Relaxed structures from a DFT study of an O vacancy near the interface of amorphous HfO2 on amorphous InGaZnO4

They can include metastable forms and reference structures, such as a clean host or a free molecule. Learned potentials proposed many of the starting structures, and made any amorphous part.

A periodic cell (Ga20Hf40In20O159Zn20, charge +1, net moment 1 μB), relaxed in r2SCAN:
259
Lattice="11 0 0 0 11 0 0 0 26.3517" pbc="T T T"
O 7.88 1.032 0.057
O 6.062 8.387 0.103
In 1.732 9.305 0.23
O 4.393 5.694 0.434
O 5.188 0.078 0.466
Ga 0.89 4.332 0.711
O 3.446 8.257 0.667
In 9.539 2.157 0.879
O 10.395 5.592 0.883
Zn 5.242 2.016 0.993
O 0.216 7.955 1.123
O 7.639 9.768 1.533
Zn 6.988 7.496 1.593
O 7.192 5.422 1.688
In 4.852 9.559 1.821
O 0.755 10.288 1.849
In 1.897 1.039 1.901
In 9.706 9.546 1.858
O 0.769 2.84 1.98
O 1.854 5.356 1.996
Zn 7.274 0.588 2.068
O 3.67 2.157 2.201
Ga 9.011 5.51 2.223
In 3.65 6.593 2.192
O 8.788 7.447 2.324
O 6.62 2.415 2.369
Ga 0.665 6.767 2.478
O 9.26 0.867 2.644
O 9.234 3.663 2.631
O 5.367 7.738 2.785
O 3.216 10.447 2.827
Zn 2.965 3.774 2.912
Zn 6.191 4.21 2.883
O 2.005 7.816 3.143
O 5.857 10.851 3.406
O 4.523 4.887 3.487
O 10.469 5.93 3.645
Ga 1.633 9.614 3.566
Zn 4.249 0.942 3.71
Zn 8.149 2.462 3.833
In 0.116 3.848 3.771
O 10.333 9.292 3.926
O 1.234 0.633 4.079
In 9.13 7.602 4.532
In 10.199 0.389 4.57
O 2.001 4 4.605
O 7.659 5.986 4.577
In 5.807 7.153 4.746
Ga 6.835 10.371 4.86
O 3.712 6.816 4.991
O 7.287 8.642 5.01
O 6.808 3.266 5.057
O 8.173 0.675 5.225
O 10.215 2.673 5.2
O 3.762 1.738 5.4
O 2.093 9.451 5.423
In 3.647 4.802 5.572
Ga 7.285 4.8 5.937
In 2.032 0.627 6.067
Zn 5.461 2.166 6.058
Ga 3.017 8.031 6.131
O 5.969 0.099 6.347
O 5.64 5.55 6.402
O 9.935 7.529 6.487
O 10.976 10.751 6.46
O 4.756 8.495 6.756
Zn 0.405 8.808 6.768
Ga 10.683 3.12 6.928
Ga 7.74 0.998 7.064
O 8.38 4.914 7.426
O 1.839 7.457 7.396
O 0.099 4.807 7.546
Ga 4.831 10.181 7.484
O 1.038 1.96 7.564
O 3.274 4.452 7.625
Ga 9.781 6.149 7.644
O 9.234 2.189 7.724
O 6.494 2.276 7.721
Zn 5.609 7.016 7.714
O 3.091 10.726 7.738
O 8.442 10.621 8.066
Zn 1.782 5.679 8.182
In 10.405 0.42 8.364
O 7.224 7.323 8.693
O 0.537 9.558 8.817
In 7.938 3.429 8.942
Zn 2.185 2.407 9.002
Ga 4.525 4.459 9.048
O 5.69 10.428 9.073
O 4.558 6.355 9.243
In 7.507 9.259 9.282
Ga 2.301 10.015 9.31
O 10.17 6.807 9.409
Zn 5.59 1.391 9.468
O 4.053 2.718 9.546
O 6.251 4.491 9.919
O 3.588 8.898 10.011
Ga 10.746 8.496 10.129
O 2.116 5.798 10.188
O 2.192 0.559 10.263
O 10.095 0.949 10.323
O 7.259 1.944 10.305
Ga 3.324 7.136 10.499
In 6.4 6.605 10.553
O 9.023 4.004 10.695
O 9.156 9.244 10.726
O 1.386 2.932 10.761
Ga 9.613 5.747 10.842
O 6.409 8.754 11.075
Ga 4.897 9.887 11.103
O 5.057 0.714 11.323
Zn 0.691 1.083 11.346
O 1.155 8.538 11.281
In 8.4 0.612 11.406
In 3.429 1.935 11.556
Ga 1.653 4.565 11.566
Zn 6.883 3.334 11.704
O 8.183 6.513 11.688
O 4.607 6.746 11.881
O 10.976 5.324 11.975
O 3.394 4.017 12.115
In 9.876 3.243 12.577
In 8.501 8.524 12.683
O 4.178 9.432 12.759
O 8.007 2.165 12.913
Ga 4.479 5.22 12.876
O 7.716 10.526 12.998
O 10.791 1.387 13.055
O 6.185 4.495 13.111
Ga 0.992 8.296 13.074
O 2.619 1.061 13.267
O 1.961 6.662 13.434
O 10.333 7.539 13.478
Zn 5.463 8.27 13.459
O 0.978 3.807 13.564
Zn 7.709 5.81 13.762
O 7.136 7.625 13.91
Zn 10.32 10.636 13.941
O 9.32 4.636 14.028
Zn 3.3 10.37 14.133
Hf 0.182 5.702 14.177
Hf 1.404 2.061 14.502
Hf 7.329 0.939 14.596
O 4.251 5.516 14.701
O 1.823 8.892 14.677
O 5.572 2.237 15.037
Hf 2.97 7.124 15.245
O 4.654 8.235 15.305
O 8.901 10.873 15.308
Hf 5.637 4.212 15.41
O 0.593 0.282 15.454
O 8.326 2.345 15.728
O 7.295 5.198 15.72
O 6.017 10.812 15.735
O 2.813 2.625 15.84
O 1.621 5.638 15.808
O 10.967 2.746 15.876
O 10.166 5.988 15.952
O 3.25 10.78 16.022
Hf 9.154 4.223 16.218
Hf 9.899 1.124 16.542
Hf 4.505 1.244 16.532
Hf 1.276 9.739 16.725
Hf 5.834 8.995 16.766
O 7.51 8.003 16.925
O 2.373 7.854 17.09
O 10.793 8.239 17.126
O 5.313 4.21 17.319
Hf 1.76 3.337 17.514
Hf 0.586 6.393 17.456
O 10.882 4.295 17.643
O 10.485 10.595 17.777
O 5.073 7.369 17.879
O 5.846 1.442 18.029
O 8.291 4.576 17.981
Hf 6.759 6.08 18.131
Hf 9.031 8.718 18.137
O 9.312 1.951 18.292
O 3.456 2.24 18.257
O 2.239 10.247 18.341
O 2.111 5.128 18.548
O 5.091 9.893 18.493
O 7.959 10.378 18.52
O 1.013 1.976 18.692
Hf 3.542 8.47 19.003
Hf 5.212 3.181 19.156
O 8.116 7.15 19.199
Hf 9.836 3.736 19.31
O 10.582 6.101 19.311
Hf 9.685 0.384 19.631
Hf 6.315 0.226 19.735
Hf 2.557 0.814 19.692
O 5.841 5.251 19.672
O 1.659 7.745 19.662
O 9.983 8.953 19.95
O 6.841 2.464 20.16
O 4.558 1.245 20.364
Hf 1.385 5.747 20.38
O 8.646 4.736 20.548
O 0.529 0.14 20.605
O 4.267 7.563 20.636
O 3.005 9.893 20.598
O 0.427 4.014 20.723
O 9.702 2.162 20.756
O 4.158 3.804 20.784
O 8.115 0.134 20.895
Hf 9.257 6.645 20.922
Hf 0.794 9.098 21.034
O 2.274 1.972 21.385
O 5.987 9.899 21.427
Hf 4.679 5.693 21.579
Hf 7.524 3.507 21.733
O 0.165 7.003 21.738
O 7.912 7.806 21.848
Hf 0.385 2.212 21.874
O 2.554 5.913 21.984
Hf 4.188 9.201 22.247
Hf 4.125 2.309 22.321
O 6.521 5.184 22.268
Hf 7.906 9.755 22.383
O 2.086 8.664 22.59
O 10.081 9.531 22.558
O 4.032 0.198 22.833
O 6.157 2.392 22.874
O 8.967 5.635 22.863
O 5.093 7.364 23.078
O 4.159 4.268 23.205
O 8.705 2.884 23.256
O 0.617 0.792 23.447
O 0.406 3.376 23.515
Hf 1.54 6.943 23.454
Hf 7.254 6.706 23.556
O 8.519 0.097 24.001
O 7.261 8.741 24.107
O 3.267 2.097 24.29
Hf 9.697 4.399 24.344
Hf 10.401 10.399 24.366
O 3.964 9.242 24.503
O 6.124 0.282 24.563
Hf 7.308 1.973 24.581
O 0.101 6.001 24.595
O 2.96 6.32 24.7
Hf 4.127 0.218 24.864
O 5.898 5.816 24.877
O 0.619 8.608 24.879
Hf 1.206 2.045 24.999
Hf 4.015 4.329 25.172
O 8.49 6.328 25.266
Hf 4.589 7.401 25.312
O 8.252 3.579 25.622
O 5.581 3.044 25.721
Hf 7.277 10.004 25.785
O 10.792 0.793 25.912
O 10.757 3.334 25.92
Hf 10.162 7.256 25.863
O 9.306 9.233 25.901
O 2.272 3.672 26.004
O 2.383 0.371 26.109
Zn 6.875 4.824 26.236

A periodic cell (Ga20Hf40In20O159Zn20, charge +1, net moment 1 μB), relaxed in r2SCAN:
259
Lattice="11 0 0 0 11 0 0 0 26.3517" pbc="T T T"
O 7.903 1.01 0.059
O 6.088 8.365 0.094
In 1.751 9.28 0.25
O 4.427 5.681 0.441
O 5.202 0.068 0.474
Ga 0.901 4.322 0.719
O 3.475 8.242 0.677
In 9.553 2.143 0.885
O 10.392 5.57 0.88
Zn 5.263 2.003 1.01
O 0.23 7.936 1.127
O 7.644 9.753 1.529
Zn 7.01 7.492 1.597
O 7.209 5.411 1.692
In 4.871 9.554 1.833
In 1.909 1.032 1.903
In 9.717 9.546 1.861
O 0.77 10.276 1.852
O 0.788 2.84 1.992
O 1.869 5.36 1.987
Zn 7.293 0.577 2.07
O 3.683 2.152 2.203
Ga 9.024 5.499 2.237
In 3.669 6.588 2.202
O 8.809 7.441 2.321
O 6.639 2.406 2.383
Ga 0.684 6.764 2.49
O 9.282 0.834 2.628
O 9.244 3.647 2.642
O 5.392 7.733 2.782
O 3.226 10.443 2.83
Zn 2.972 3.763 2.92
Zn 6.202 4.206 2.894
O 2.02 7.817 3.148
O 5.868 10.848 3.41
O 4.528 4.889 3.483
O 10.482 5.924 3.646
Ga 1.638 9.615 3.57
Zn 4.257 0.935 3.716
In 0.128 3.844 3.779
Zn 8.147 2.47 3.855
O 10.352 9.293 3.929
O 1.236 0.648 4.072
In 9.15 7.61 4.536
In 10.201 0.396 4.564
O 2.013 4.026 4.607
O 7.683 6 4.579
In 5.837 7.18 4.748
Ga 6.841 10.393 4.876
O 3.741 6.855 4.98
O 7.31 8.667 5.013
O 6.796 3.303 5.056
O 8.17 0.715 5.216
O 10.219 2.683 5.208
O 3.761 1.748 5.392
O 2.104 9.476 5.421
In 3.661 4.843 5.561
Ga 7.294 4.825 5.948
In 2.027 0.654 6.064
Zn 5.445 2.205 6.064
Ga 3.038 8.065 6.125
O 5.967 0.134 6.351
O 5.657 5.598 6.398
O 10.977 10.764 6.447
O 9.945 7.543 6.492
O 4.764 8.543 6.765
Zn 0.417 8.821 6.769
Ga 10.682 3.145 6.935
Ga 7.719 1.043 7.065
O 8.375 4.947 7.445
O 1.852 7.477 7.374
Ga 4.819 10.23 7.496
O 1.035 1.985 7.559
O 3.294 4.491 7.605
O 0.093 4.832 7.556
O 9.219 2.224 7.715
O 6.477 2.328 7.723
Ga 9.777 6.179 7.665
Zn 5.63 7.063 7.71
O 3.074 10.759 7.742
O 8.416 10.645 8.037
Zn 1.788 5.702 8.152
In 10.384 0.433 8.335
O 7.23 7.38 8.7
O 0.524 9.574 8.805
Zn 2.171 2.407 9.021
In 7.942 3.457 8.959
Ga 4.53 4.497 9.037
O 5.662 10.499 9.091
O 4.566 6.395 9.229
In 7.475 9.324 9.301
Ga 2.274 10.058 9.319
O 10.156 6.841 9.428
Zn 5.557 1.457 9.503
O 4.027 2.785 9.58
O 6.249 4.533 9.929
O 3.562 8.949 10.026
Ga 10.713 8.544 10.133
O 2.102 5.87 10.155
O 2.172 0.614 10.254
O 10.088 0.989 10.272
O 7.252 1.973 10.305
Ga 3.342 7.177 10.474
In 6.396 6.656 10.554
O 8.999 4.049 10.734
O 9.126 9.3 10.722
O 1.363 2.985 10.767
Ga 9.59 5.792 10.869
O 6.351 8.791 11.065
Ga 4.868 9.957 11.116
O 4.994 0.789 11.347
Zn 0.663 1.12 11.338
O 1.102 8.665 11.301
In 8.437 0.674 11.421
Ga 1.622 4.643 11.511
In 3.37 2.006 11.615
Zn 6.863 3.387 11.692
O 8.169 6.589 11.701
O 4.594 6.792 11.876
O 10.978 5.397 11.985
O 3.314 4.088 12.166
In 9.827 3.284 12.643
In 8.508 8.599 12.711
O 4.153 9.52 12.783
O 7.954 2.225 12.918
Ga 4.426 5.291 12.893
O 7.566 10.573 12.915
O 10.655 1.341 12.979
O 6.147 4.548 13.116
Ga 1.018 8.307 13.069
O 2.464 1.129 13.279
O 1.981 6.687 13.403
O 10.349 7.591 13.511
Zn 5.467 8.382 13.462
O 0.81 3.806 13.628
Zn 7.632 5.884 13.752
O 7.123 7.694 13.929
Zn 10.177 10.641 13.945
O 9.198 4.742 14.02
Zn 3.252 10.474 14.141
Hf 0.165 5.748 14.186
Hf 7.14 0.962 14.511
Hf 1.208 2.04 14.565
O 4.25 5.527 14.732
O 1.829 8.935 14.665
O 5.358 2.172 14.783
Hf 2.995 7.19 15.231
Hf 5.589 4.114 15.33
O 4.675 8.297 15.311
O 8.69 10.85 15.259
O 0.414 0.259 15.449
O 10.481 2.638 15.615
O 5.9 10.853 15.75
O 7.954 2.358 15.777
O 1.619 5.749 15.754
O 2.495 2.628 15.948
O 7.14 5.211 15.911
O 10.152 5.946 15.974
O 3.13 10.905 16.029
Hf 9.112 4.165 16.142
Hf 9.643 1.054 16.525
Hf 4.495 1.329 16.535
Hf 1.296 9.794 16.729
Hf 5.877 9.014 16.779
O 7.599 8.073 16.888
O 4.872 3.586 17.043
O 2.428 7.885 17.096
O 10.842 8.234 17.114
Hf 0.617 6.371 17.427
O 0.065 4.173 17.515
Hf 1.949 3.355 17.753
O 5.173 7.352 17.827
O 10.494 10.618 17.762
O 5.862 1.338 18.043
O 8.499 4.61 17.957
Hf 6.973 6.132 17.971
Hf 9.112 8.768 18.119
O 9.315 1.957 18.295
O 3.436 2.026 18.355
O 2.226 10.232 18.386
O 5.123 9.824 18.542
O 8.009 10.429 18.482
O 2.21 5.22 18.588
O 1.002 2.08 18.927
Hf 3.584 8.409 18.991
Hf 5.275 3.083 19.12
Hf 9.99 3.706 19.247
O 5.981 4.987 19.183
O 8.229 7.17 19.166
O 10.639 6.018 19.274
Hf 9.736 0.395 19.649
O 1.663 7.763 19.68
Hf 6.35 0.18 19.756
Hf 2.583 0.743 19.776
O 10.029 9.032 19.934
O 6.889 2.375 20.169
O 4.612 1.2 20.432
Hf 1.425 5.796 20.406
O 8.72 4.668 20.494
O 4.262 7.407 20.594
O 3.077 9.832 20.617
O 0.576 0.135 20.662
O 9.737 2.17 20.766
O 4.276 3.812 20.775
O 0.489 4.05 20.767
O 8.162 0.086 20.901
Hf 9.284 6.56 20.898
Hf 0.802 9.089 21.056
O 2.339 1.976 21.442
O 6.026 9.832 21.447
Hf 7.6 3.465 21.691
Hf 4.618 5.659 21.701
O 0.159 7.003 21.729
O 7.977 7.757 21.835
Hf 0.436 2.23 21.866
O 6.542 5.185 22.125
O 2.526 5.874 22.065
Hf 4.184 2.283 22.331
Hf 4.215 9.194 22.274
Hf 7.958 9.705 22.381
O 2.109 8.645 22.608
O 10.121 9.501 22.574
O 8.962 5.554 22.843
O 4.066 0.17 22.851
O 6.206 2.405 22.884
O 5.094 7.331 23.087
O 4.169 4.248 23.238
O 8.744 2.842 23.259
O 0.636 0.785 23.454
O 0.438 3.364 23.53
Hf 7.273 6.664 23.524
Hf 1.537 6.947 23.503
O 8.54 0.057 24.006
O 7.284 8.695 24.093
O 3.309 2.072 24.312
Hf 9.717 4.364 24.346
Hf 10.43 10.389 24.376
O 3.994 9.221 24.515
O 6.147 0.267 24.569
Hf 7.34 1.952 24.577
O 0.091 5.988 24.599
O 2.964 6.321 24.733
O 5.914 5.775 24.85
Hf 4.15 0.2 24.89
O 0.634 8.588 24.898
Hf 1.232 2.026 25.003
Hf 4.039 4.302 25.213
O 8.496 6.303 25.243
Hf 4.617 7.379 25.322
O 8.271 3.556 25.624
O 5.603 3.03 25.741
Hf 7.301 9.98 25.777
O 10.816 0.777 25.921
O 10.779 3.312 25.928
Hf 10.157 7.235 25.877
O 9.321 9.214 25.908
O 2.292 3.654 26.023
O 2.401 0.345 26.118
Zn 6.906 4.818 26.233

A periodic cell (Ga20Hf40In20O159Zn20, charge +2), relaxed in r2SCAN:
259
Lattice="11 0 0 0 11 0 0 0 26.3517" pbc="T T T"
O 7.912 1.065 0.072
O 6.057 8.388 0.12
In 1.742 9.303 0.23
O 5.237 0.084 0.442
O 4.402 5.664 0.426
Ga 0.836 4.343 0.681
O 3.443 8.24 0.67
O 10.31 5.549 0.785
In 9.603 2.095 0.919
Zn 5.263 2.02 1.003
O 0.213 7.904 1.172
O 7.639 9.767 1.536
Zn 6.966 7.477 1.595
O 7.148 5.399 1.744
In 4.884 9.566 1.791
In 1.898 1.034 1.853
O 0.732 2.819 1.934
In 9.703 9.503 1.9
O 0.786 10.24 1.872
O 1.8 5.372 1.964
Zn 7.307 0.595 2.078
O 3.65 2.186 2.15
Ga 8.999 5.486 2.151
In 3.66 6.55 2.159
O 6.605 2.382 2.422
O 8.728 7.399 2.387
O 9.31 0.794 2.641
O 9.212 3.644 2.605
Ga 0.693 6.794 2.574
O 3.262 10.508 2.734
Zn 2.911 3.788 2.849
O 5.325 7.742 2.787
Zn 6.188 4.167 2.99
O 2.086 7.769 3.245
O 5.846 10.863 3.392
O 4.476 4.84 3.48
Ga 1.772 9.63 3.532
O 10.434 5.913 3.636
Zn 4.293 1.031 3.662
In 0.073 3.822 3.731
Zn 8.2 2.457 3.897
O 10.324 9.215 3.952
O 1.271 0.627 4.054
O 1.935 4.005 4.539
In 10.245 0.313 4.561
In 9.102 7.546 4.589
In 5.805 7.302 4.743
Ga 6.858 10.426 4.826
O 7.472 6.043 4.933
O 7.33 8.71 4.944
O 6.812 3.288 5.047
O 10.163 2.639 5.143
O 8.21 0.692 5.201
O 3.896 6.619 5.237
O 2.437 9.541 5.294
O 3.808 1.929 5.359
In 3.633 4.541 5.571
In 2.126 0.619 6.011
Zn 5.534 2.13 6.093
Ga 3.07 8.017 6.053
Ga 7.196 4.697 6.159
O 5.964 0.104 6.314
O 0.101 10.626 6.41
O 9.862 7.466 6.565
O 4.844 8.461 6.717
Zn 0.333 8.719 6.839
Ga 10.684 3.106 6.859
O 5.526 4.983 6.968
Ga 7.816 0.976 7.058
O 1.824 7.483 7.25
O 1.069 1.943 7.41
O 0.057 4.792 7.511
Ga 4.873 10.149 7.464
O 3.072 4.33 7.624
O 8.378 4.815 7.567
O 9.287 2.143 7.678
O 6.588 2.224 7.747
Ga 9.706 6.1 7.747
Zn 5.601 6.942 7.65
O 3.143 10.711 7.694
O 8.52 10.528 7.93
Zn 1.736 5.719 8.021
In 10.499 0.367 8.27
O 7.23 7.281 8.624
Zn 2.283 2.723 8.676
Ga 4.764 4.403 8.719
O 0.545 9.452 8.822
In 8.098 3.3 9.08
O 5.748 10.384 9.051
O 4.588 6.268 9.179
In 7.56 9.224 9.19
Ga 2.306 10.004 9.244
O 4.165 2.737 9.406
Zn 5.648 1.361 9.452
O 10.138 6.727 9.521
O 6.362 4.421 9.945
O 3.615 8.877 9.903
O 2.018 5.941 10.006
O 10.117 0.984 10.132
O 2.135 0.507 10.197
Ga 10.74 8.451 10.18
O 7.312 1.826 10.364
Ga 3.361 7.118 10.361
O 1.421 2.959 10.483
In 6.425 6.516 10.479
O 9.137 9.28 10.675
O 9.177 3.873 10.845
Ga 9.672 5.625 10.988
O 6.441 8.702 11.025
Ga 4.917 9.869 11.015
Ga 1.63 4.608 11.212
O 4.967 0.706 11.258
Zn 0.657 1.085 11.271
In 3.318 1.944 11.325
O 1.147 8.451 11.33
In 8.589 0.571 11.441
Zn 6.734 3.203 11.708
O 8.196 6.462 11.699
O 4.557 6.711 11.788
O 0.142 5.313 12.087
O 3.145 4.023 12.162
In 8.205 8.538 12.533
O 4.158 9.374 12.647
O 10.354 1.02 12.751
Ga 4.363 5.195 12.781
In 9.765 3.047 12.851
O 2.371 1.032 12.991
O 7.841 2.174 12.993
O 5.997 4.397 13.068
Ga 0.922 8.305 13.116
O 7.727 10.553 13.058
O 10.157 8.685 13.44
Zn 5.309 8.164 13.465
Zn 7.519 5.721 13.632
O 1.731 6.679 13.616
O 0.718 3.352 13.942
O 9.293 4.763 13.929
O 6.998 7.557 13.869
Zn 3.223 10.355 13.908
Zn 10.139 10.506 14.038
Hf 0.377 5.291 14.257
Hf 7.409 0.949 14.619
O 4.175 5.676 14.581
O 1.843 8.937 14.675
Hf 1.911 1.793 14.789
O 5.875 2.294 15.225
O 0.515 0.141 15.316
Hf 2.898 7.169 15.305
O 4.535 8.348 15.331
Hf 5.305 4.209 15.46
O 8.864 10.95 15.513
O 3.166 0.285 15.62
O 8.792 2.528 15.572
O 7.068 5.159 15.578
O 3.374 2.951 15.722
O 6 10.813 15.728
O 10.234 6.047 15.795
O 1.726 5.471 15.916
Hf 8.906 4.485 16.128
O 0.797 2.284 16.402
Hf 10.056 1.236 16.575
Hf 4.701 1.267 16.568
Hf 1.101 9.701 16.739
Hf 5.802 9.009 16.764
O 7.449 7.965 16.974
O 2.227 7.856 17.106
O 10.671 8.235 17.162
O 5.27 4.367 17.411
Hf 0.506 6.365 17.432
O 10.793 4.284 17.462
Hf 1.909 3.45 17.6
O 10.504 10.655 17.802
O 8.174 4.721 17.93
O 4.97 7.448 17.888
O 5.969 1.547 18.092
O 3.487 2.2 18.196
Hf 6.651 6.148 18.199
Hf 8.947 8.735 18.209
O 2.256 10.375 18.178
O 9.36 1.969 18.313
O 5.024 10.025 18.383
O 2.028 5.261 18.593
O 7.905 10.402 18.577
Hf 3.47 8.566 19.014
O 1.105 2.373 19.055
Hf 5.241 3.24 19.218
Hf 9.931 3.765 19.274
O 10.533 6.117 19.263
O 8.046 7.208 19.282
Hf 9.655 0.415 19.673
Hf 2.554 0.901 19.699
O 1.597 7.871 19.696
Hf 6.329 0.291 19.785
O 5.776 5.338 19.751
O 9.938 9.066 19.964
O 6.834 2.538 20.246
O 4.558 1.311 20.36
O 8.615 4.722 20.436
Hf 1.345 5.872 20.42
O 0.531 0.196 20.563
O 4.216 7.639 20.628
O 3.006 9.985 20.556
O 9.713 2.218 20.758
O 4.105 3.839 20.78
O 0.344 4.182 20.836
Hf 9.22 6.591 20.929
O 8.098 0.204 20.957
Hf 0.725 9.181 21.084
O 5.992 9.905 21.406
O 2.304 1.964 21.471
Hf 4.655 5.74 21.596
O 0.109 7.06 21.743
Hf 7.612 3.574 21.796
Hf 0.408 2.307 21.862
O 7.971 7.811 21.905
O 2.537 5.978 21.999
Hf 4.173 9.236 22.236
Hf 4.151 2.353 22.337
O 6.5 5.216 22.268
Hf 7.902 9.769 22.411
O 2.074 8.721 22.583
O 10.091 9.571 22.564
O 4.066 0.229 22.831
O 8.908 5.504 22.804
O 6.191 2.466 22.908
O 5.074 7.386 23.062
O 4.144 4.308 23.2
O 8.775 2.837 23.297
O 0.579 0.833 23.433
O 0.449 3.416 23.532
Hf 1.534 6.994 23.475
Hf 7.239 6.71 23.563
O 8.525 0.078 24.038
O 7.209 8.766 24.112
O 3.293 2.132 24.312
Hf 9.688 4.413 24.379
Hf 10.408 10.425 24.388
O 3.974 9.263 24.496
O 6.146 0.317 24.554
Hf 7.33 2.009 24.594
O 0.09 6.026 24.564
O 2.945 6.353 24.717
Hf 4.152 0.239 24.861
O 5.892 5.848 24.884
O 0.63 8.617 24.892
Hf 1.211 2.055 24.977
Hf 3.98 4.328 25.167
O 8.514 6.393 25.19
Hf 4.588 7.422 25.298
O 8.18 3.671 25.583
O 5.556 3.069 25.746
Hf 7.281 10.027 25.79
O 10.849 0.761 25.939
O 10.717 3.286 25.901
Hf 10.17 7.272 25.859
O 9.315 9.235 25.919
O 2.229 3.704 25.988
O 2.408 0.36 26.095
Zn 6.747 4.791 26.298
